Relaxed surfaces of Zr6ON5 (C2/m)

Miller indices refer to the conventional cell with roughly a = 5.7 Å, b = 9.8 Å, c = 5.7 Å, beta = 109.6°. A slab's termination, or an adsorbate's site, needn't be the most stable one. Unless it was free, the lattice is the bulk crystal's, which may come from another functional.

A (11-1) slab (30 N, 6 O and 36 Zr atoms), relaxed in r2SCAN:
72
Lattice="6.4853 0 0 3.2387 10.7696 0 0 0 27.457" pbc="T T F"
N 8.103 5.645 7.682
O 6.49 0.24 7.752
Zr 3.193 6.884 8.313
Zr 6.531 6.876 8.314
Zr 1.605 1.453 8.364
Zr 4.879 1.462 8.364
N 3.235 2.911 8.893
N 6.503 2.926 8.905
N 8.089 8.33 8.885
N 4.877 8.368 8.868
Zr 1.638 4.42 9.303
Zr 3.246 9.726 9.536
Zr 6.477 9.725 9.548
Zr 4.851 4.306 9.611
N 1.614 0.503 10.247
N 4.868 0.461 10.235
N 3.212 5.844 10.195
N 6.515 5.871 10.201
Zr 3.294 1.914 11
Zr 6.434 1.922 10.984
Zr 4.824 7.293 10.968
Zr 8.148 7.303 10.98
N 3.25 8.835 11.628
O 1.622 3.42 11.665
N 4.863 3.464 11.658
O 6.479 8.823 11.706
Zr 3.277 4.978 12.316
Zr 6.451 4.977 12.321
Zr 4.822 10.361 12.318
Zr 8.146 10.357 12.335
N 3.239 0.971 13.097
N 6.494 0.983 13.103
N 8.113 6.346 13.09
N 4.865 6.362 13.1
Zr 3.25 7.866 13.635
Zr 4.865 2.49 13.65
Zr 1.62 2.419 13.822
Zr 6.49 7.795 13.807
N 3.242 3.939 14.367
N 6.49 3.924 14.357
N 4.861 9.302 14.354
N 8.116 9.314 14.36
Zr 4.905 5.308 15.136
Zr 8.078 5.307 15.141
Zr 3.287 10.694 15.139
Zr 6.448 10.698 15.122
N 1.62 1.451 15.829
O 4.876 1.462 15.751
N 6.492 6.821 15.799
O 3.248 6.865 15.792
Zr 3.207 2.982 16.477
Zr 6.531 2.992 16.489
Zr 4.922 8.363 16.473
Zr 8.061 8.371 16.457
N 3.256 9.782 17.21
N 6.487 9.824 17.222
N 1.658 4.441 17.262
N 4.84 4.414 17.256
Zr 6.504 5.979 17.846
Zr 1.624 0.559 17.921
Zr 4.878 0.56 17.909
Zr 3.232 5.865 18.154
N 6.478 1.917 18.589
N 3.266 1.955 18.572
N 4.852 7.359 18.552
N 8.121 7.374 18.564
Zr 1.676 3.401 19.144
Zr 4.825 3.409 19.143
Zr 3.265 8.832 19.093
Zr 6.476 8.823 19.093
O 4.865 10.045 19.705
N 3.252 4.64 19.775

A (110) slab (30 N, 6 O and 36 Zr atoms), relaxed in r2SCAN:
72
Lattice="5.6241 0 0 -1.8766 11.0775 0 0 0 28.965" pbc="T T F"
O 5.341 0.022 7.723
Zr 2.651 4.275 8.047
Zr 1.734 9.87 8.076
N 0.939 3.084 8.363
N -0.042 8.634 8.353
Zr 4.827 1.822 8.661
Zr 3.836 7.311 8.765
N 2.811 0.402 9.098
N 1.904 5.943 9.062
Zr -0.999 10.303 9.383
Zr 0.006 4.755 9.461
N 3.763 3.451 9.8
N 2.798 8.989 9.766
Zr 1.886 2.184 10.121
Zr 0.945 7.694 10.07
N -0.032 0.968 10.563
N -0.965 6.518 10.599
Zr 2.863 5.122 10.968
Zr 1.901 10.665 10.983
N 0.009 9.476 11.346
N 0.95 3.94 11.363
Zr 4.739 2.733 11.708
Zr 3.791 8.289 11.703
O 2.824 1.421 12.181
O 1.878 6.969 12.169
Zr -0.059 5.68 12.545
Zr 0.878 0.141 12.566
N 3.735 4.432 12.945
N 2.797 9.966 12.958
Zr 1.837 3.256 13.39
Zr 0.897 8.788 13.382
N -0.005 1.924 13.68
N -0.947 7.468 13.677
Zr 3.787 0.636 14.155
Zr 2.847 6.177 14.162
N 0.94 4.914 14.483
N 0.001 10.452 14.483
Zr 4.656 3.65 14.803
Zr 3.717 9.192 14.81
N 2.826 2.36 15.288
N 1.884 7.904 15.285
Zr 0.983 1.039 15.583
Zr 0.042 6.571 15.575
N 3.768 5.396 16.02
N 2.83 10.939 16.007
Zr 1.938 4.148 16.42
Zr 1.002 9.686 16.399
O 0.001 2.858 16.796
O -0.944 8.406 16.784
Zr 3.713 1.538 17.262
Zr 2.764 7.095 17.257
N 1.87 0.351 17.619
N 0.929 5.887 17.602
Zr 4.64 4.705 17.997
Zr 3.726 10.24 17.982
N 2.845 3.31 18.366
N 1.912 8.859 18.402
Zr -0.006 7.644 18.844
Zr 0.935 2.133 18.895
N 4.706 0.838 19.199
N 3.741 6.376 19.165
Zr 1.873 5.072 19.504
Zr 1.002 10.602 19.582
N -0.025 3.884 19.903
N -0.931 9.425 19.867
Zr 3.668 2.516 20.2
Zr 2.676 8.005 20.304
N 1.921 1.193 20.612
N 0.94 6.743 20.602
Zr -0.771 5.552 20.918
Zr -1.731 11.034 20.889
O 2.163 9.805 21.242

A (021) slab (30 N, 6 O and 36 Zr atoms), relaxed in r2SCAN:
72
Lattice="7.255 0 0 -1.4474 11.151 0 0 0 25.7546" pbc="T T F"
O 7.063 0.221 7.708
Zr 5.046 0.808 7.992
Zr 4.205 6.412 7.98
N 2.953 1.433 8.197
N 2.198 7.021 8.176
Zr 0.854 1.928 8.514
Zr 0.102 7.569 8.547
N 5.102 8.22 8.586
N 5.765 2.592 8.718
Zr 3.627 3.343 9.011
Zr 2.931 8.844 9.112
N 1.442 3.889 9.268
N 0.702 9.472 9.318
Zr 5.776 10.108 9.459
Zr 6.488 4.514 9.557
N 4.333 5.32 9.89
N 3.638 10.932 9.88
Zr 2.849 0.207 10.101
Zr 2.107 5.774 10.086
N 0.744 1.013 10.434
N 0.022 6.616 10.464
Zr 5.112 7.246 10.742
Zr 5.871 1.691 10.813
O 3.634 2.397 11.083
O 2.884 7.957 11.148
Zr 1.381 3.045 11.449
Zr 0.661 8.625 11.46
N 6.506 3.702 11.702
N 5.8 9.261 11.676
Zr 4.382 4.447 11.969
Zr 3.661 10.024 11.978
N 1.453 10.591 12.249
N 2.184 5.036 12.252
Zr 0.748 0.154 12.473
Zr 0.007 5.706 12.459
N 5.796 0.757 12.877
N 5.072 6.333 12.877
Zr 3.588 1.36 13.281
Zr 2.882 6.959 13.295
N 1.436 2.074 13.506
N 0.704 7.629 13.502
Zr 6.483 2.641 13.777
Zr 5.762 8.218 13.786
N 4.344 3.404 14.078
N 3.637 8.963 14.053
Zr 2.227 4.041 14.294
Zr 1.508 9.62 14.306
O 0.005 4.708 14.607
O -0.746 10.268 14.672
Zr 4.272 10.974 14.942
Zr 5.032 5.419 15.013
N 3.592 0.501 15.321
N 2.867 6.049 15.291
Zr 1.487 1.307 15.654
Zr 0.782 6.891 15.668
N 6.506 1.733 15.874
N 5.811 7.345 15.864
Zr 3.656 8.151 16.197
Zr 4.368 2.558 16.296
N 2.187 3.193 16.436
N 1.446 8.776 16.487
Zr -0.042 3.821 16.642
Zr -0.738 9.322 16.744
N 4.378 10.073 17.036
N 5.041 4.445 17.168
Zr 2.787 5.097 17.208
Zr 2.035 10.737 17.24
N 1.383 0.081 17.558
N 0.691 5.644 17.579
Zr 6.545 0.706 17.762
Zr 5.939 6.253 17.775
O 4.528 1.293 18.046

A (20-3) slab (30 N, 6 O and 36 Zr atoms), relaxed in r2SCAN with the first 27 atoms held:
72
Lattice="9.7337 0 0 -4.8582 8.4347 0 0 0 25.5973" pbc="T T F"
N 5.419 0.635 11.032
N 7.03 3.422 11.032
O -1.071 6.246 11.032
Zr 3.238 0.069 11.48
Zr 6.432 5.595 11.48
Zr 4.886 2.802 11.563
N 2.723 2.206 11.916
N 4.323 4.974 11.916
N -3.773 7.807 11.916
Zr 2.161 4.377 12.268
Zr 0.615 1.585 12.351
Zr 3.809 7.111 12.351
O 8.118 0.934 12.799
N 0.017 3.758 12.799
N 1.628 6.545 12.799
Zr 5.887 0.283 13.246
Zr 7.569 3.192 13.246
Zr -0.517 5.925 13.329
N 5.417 2.495 13.682
N -2.679 5.329 13.682
N -1.079 8.096 13.682
Zr -3.241 7.5 14.034
Zr 3.265 1.799 14.117
Zr 4.946 4.708 14.117
N 1.083 1.233 14.565
O 2.715 4.057 14.565
N 4.348 6.881 14.565
O 9.48 0.146 7.678
Zr -0.61 2.167 8.101
Zr 0.945 5.08 8.148
Zr 2.693 7.882 8.101
N 6.964 1.601 8.331
N -1.131 4.386 8.318
N 0.51 7.226 8.318
Zr 4.908 0.831 8.934
Zr 6.605 3.767 8.934
Zr -1.593 6.547 8.94
N 2.739 0.315 9.191
N 5.969 5.904 9.191
O 4.39 3.089 9.349
Zr -4.21 8.06 9.643
Zr 2.191 2.446 9.696
Zr 3.85 5.315 9.696
N 0.045 1.821 10.151
N 1.672 4.66 10.159
N 3.32 7.486 10.151
Zr 7.586 1.241 10.544
Zr -0.49 4.004 10.58
Zr 1.161 6.86 10.58
Zr 0.496 3.398 14.999
Zr 2.179 6.309 14.999
Zr 8.655 0.624 15.057
N 6.452 0.007 15.479
N 8.09 2.841 15.479
N -0.027 5.642 15.494
Zr 5.873 2.231 15.856
Zr -2.21 4.941 16.064
Zr -0.509 7.884 16.064
O -2.711 7.194 16.279
N 3.758 1.578 16.368
N 5.384 4.391 16.368
Zr 3.242 3.752 16.646
Zr 1.589 1.013 16.657
Zr 4.791 6.552 16.657
N 9.311 0.244 17.262
N 1.139 3.057 17.259
N 2.795 5.921 17.259
Zr -0.981 2.514 17.542
Zr 0.544 5.312 17.54
Zr 2.207 8.03 17.542
N -1.373 4.507 17.906
N 0.285 7.375 17.906

A (11-1) slab (15 N, 3 O and 18 Zr atoms), relaxed in r2SCAN with the first 12 atoms held:
36
Lattice="5.6241 0 0 1.8719 6.2093 0 0 0 26.7471" pbc="T T F"
O 2.81 2.544 11.652
N 3.746 5.648 11.652
Zr 0.871 1.387 12.362
Zr 1.839 4.577 12.374
N 4.664 0.294 13.047
N 5.609 3.395 13.042
Zr 4.65 5.39 13.648
Zr 3.78 2.241 13.809
N 1.895 1.128 14.41
N 2.821 4.236 14.415
Zr 0.063 0.034 15.095
Zr 0.967 3.054 15.083
N 6.33 3.177 7.74
O 5.378 0.074 7.784
Zr 4.716 1.987 8.313
Zr 5.636 5.053 8.302
N 2.81 0.864 8.932
N 3.766 3.934 8.918
Zr 1.863 2.83 9.385
Zr 2.856 5.909 9.58
N 5.628 1.712 10.21
N 6.577 4.775 10.199
Zr 3.791 0.498 10.99
Zr 4.753 3.71 11.004
N 4.696 1.979 15.802
O 5.625 5.084 15.764
Zr 2.777 0.906 16.525
Zr 3.684 3.932 16.503
N 1.823 2.859 17.173
N 2.787 5.928 17.176
Zr 5.518 1.735 17.875
Zr 6.478 4.828 17.964
N 3.744 0.557 18.642
N 4.663 3.701 18.618
Zr 2.848 2.539 19.066
Zr 3.769 5.642 19.073

A (021) slab (15 N, 3 O and 18 Zr atoms), relaxed in r2SCAN with the first 14 atoms held:
36
Lattice="5.6222 0 0 0.9339 7.1946 0 0 0 25.4369" pbc="T T F"
Zr 4.713 6.032 10.767
O 3.745 3.897 11.085
Zr 2.777 1.761 11.403
N 2.806 6.927 11.701
Zr 1.804 4.915 12.022
N 0.934 2.807 12.269
Zr 5.588 0.737 12.515
N 5.617 5.845 12.877
Zr 4.713 3.758 13.24
N 3.745 1.688 13.485
Zr 3.809 6.774 13.732
N 2.806 4.763 14.054
Zr 1.902 2.734 14.352
O 0.934 0.598 14.67
O 6.331 7.011 7.703
Zr 5.484 5.097 7.985
N 4.593 3.096 8.189
Zr 3.832 1.066 8.515
N 3.77 6.035 8.671
Zr 2.818 3.97 9.08
N 1.946 1.916 9.239
Zr 1.966 7.052 9.507
N 0.901 5 9.881
Zr 5.792 2.833 10.098
N 4.727 0.85 10.45
Zr 0.882 5.661 14.994
N 5.587 3.622 15.282
Zr 4.508 1.662 15.658
N 4.715 6.714 15.847
Zr 3.608 4.688 16.21
N 2.734 2.574 16.485
Zr 1.858 0.436 16.716
N 1.814 5.591 17.12
Zr 0.91 3.413 17.211
N 5.709 1.389 17.555
Zr 5.779 6.673 17.778

A (110) slab (15 N, 3 O and 18 Zr atoms), relaxed in r2SCAN with the first 14 atoms held:
36
Lattice="5.6177 0 0 0.9394 5.5451 0 0 0 28.568" pbc="T T F"
Zr 3.723 5.142 11.758
O 4.678 3.013 12.155
Zr 5.634 0.885 12.552
N 1.869 4.417 12.919
Zr 2.725 2.36 13.356
N 3.739 0.333 13.713
Zr 5.634 3.836 14.157
N 0.93 1.747 14.483
Zr 2.784 5.203 14.808
N 3.739 3.161 15.252
Zr 4.753 1.134 15.609
N 0.93 4.622 16.046
Zr 1.844 2.61 16.413
O 2.799 0.481 16.81
O 6.509 5.268 7.727
Zr 1.836 3.362 8.079
N 2.724 1.393 8.331
Zr 4.674 5.029 8.717
N 5.716 2.843 9.096
Zr 0.911 0.755 9.382
N 2.838 4.289 9.816
Zr 3.781 2.199 10.103
N 4.674 0.116 10.583
Zr 1.041 3.649 10.979
N 1.897 1.588 11.338
Zr 4.699 3.91 17.25
N 5.574 1.895 17.617
Zr 1.747 5.354 18.024
N 2.823 3.347 18.386
Zr 3.645 1.263 18.904
N 5.566 4.784 19.189
Zr 0.908 2.7 19.511
N 1.786 0.624 19.925
Zr 3.793 4.03 20.239
N 4.736 2.043 20.599
Zr 5.645 0.179 20.952

A (20-3) slab (30 N, 6 O and 36 Zr atoms), relaxed in r2SCAN with the first 29 atoms held:
72
Lattice="9.7337 0 0 -4.8582 8.4347 0 0 0 25.1499" pbc="T T F"
Zr -0.522 3.988 10.585
Zr 1.159 6.897 10.585
N 5.419 0.635 11.032
N 7.03 3.422 11.032
O -1.071 6.246 11.032
Zr 3.238 0.069 11.48
Zr 6.432 5.595 11.48
Zr 4.886 2.802 11.563
N 2.723 2.206 11.916
N 4.323 4.974 11.916
N -3.773 7.807 11.916
Zr 2.161 4.377 12.268
Zr 0.615 1.585 12.351
Zr 3.809 7.111 12.351
O 8.118 0.934 12.799
N 0.017 3.758 12.799
N 1.628 6.545 12.799
Zr 5.887 0.283 13.246
Zr 7.569 3.192 13.246
Zr -0.517 5.925 13.329
N 5.417 2.495 13.682
N -2.679 5.329 13.682
N -1.079 8.096 13.682
Zr -3.241 7.5 14.034
Zr 3.265 1.799 14.117
Zr 4.946 4.708 14.117
N 1.083 1.233 14.565
O 2.715 4.057 14.565
N 4.348 6.881 14.565
O 9.474 0.15 7.722
N 1.384 2.927 7.706
N 3.031 5.774 7.706
Zr -0.526 2.218 8.045
Zr 2.691 7.784 8.045
Zr 1.098 4.992 8.055
N 6.959 1.604 8.328
N -1.128 4.383 8.32
N 0.515 7.224 8.32
Zr 4.916 0.833 8.942
Zr 6.607 3.759 8.942
Zr -1.572 6.535 8.947
N 2.754 0.282 9.228
N 6.006 5.907 9.228
O 4.376 3.097 9.31
Zr 2.175 2.433 9.542
Zr 3.853 5.336 9.542
Zr -4.223 8.068 9.632
N 0.046 1.843 10.096
N 1.673 4.66 10.106
N 3.302 7.475 10.096
Zr 7.557 1.258 10.553
Zr 0.474 3.426 15.032
Zr 2.143 6.314 15.032
Zr 8.628 0.639 15.073
N 6.445 0.036 15.425
N 8.061 2.832 15.425
N -0.035 5.647 15.438
Zr 5.867 2.235 15.912
Zr -2.223 4.965 15.928
Zr -0.536 7.883 15.928
O -2.739 7.21 16.271
N 3.764 1.572 16.391
N 5.392 4.389 16.391
Zr 1.587 1.024 16.663
Zr 3.23 3.759 16.666
Zr 4.781 6.549 16.663
N 9.265 0.271 17.273
N 1.151 3.079 17.292
N 2.782 5.9 17.292
Zr 0.679 5.234 17.449
Zr -0.973 2.431 17.491
Zr 2.284 8.064 17.491
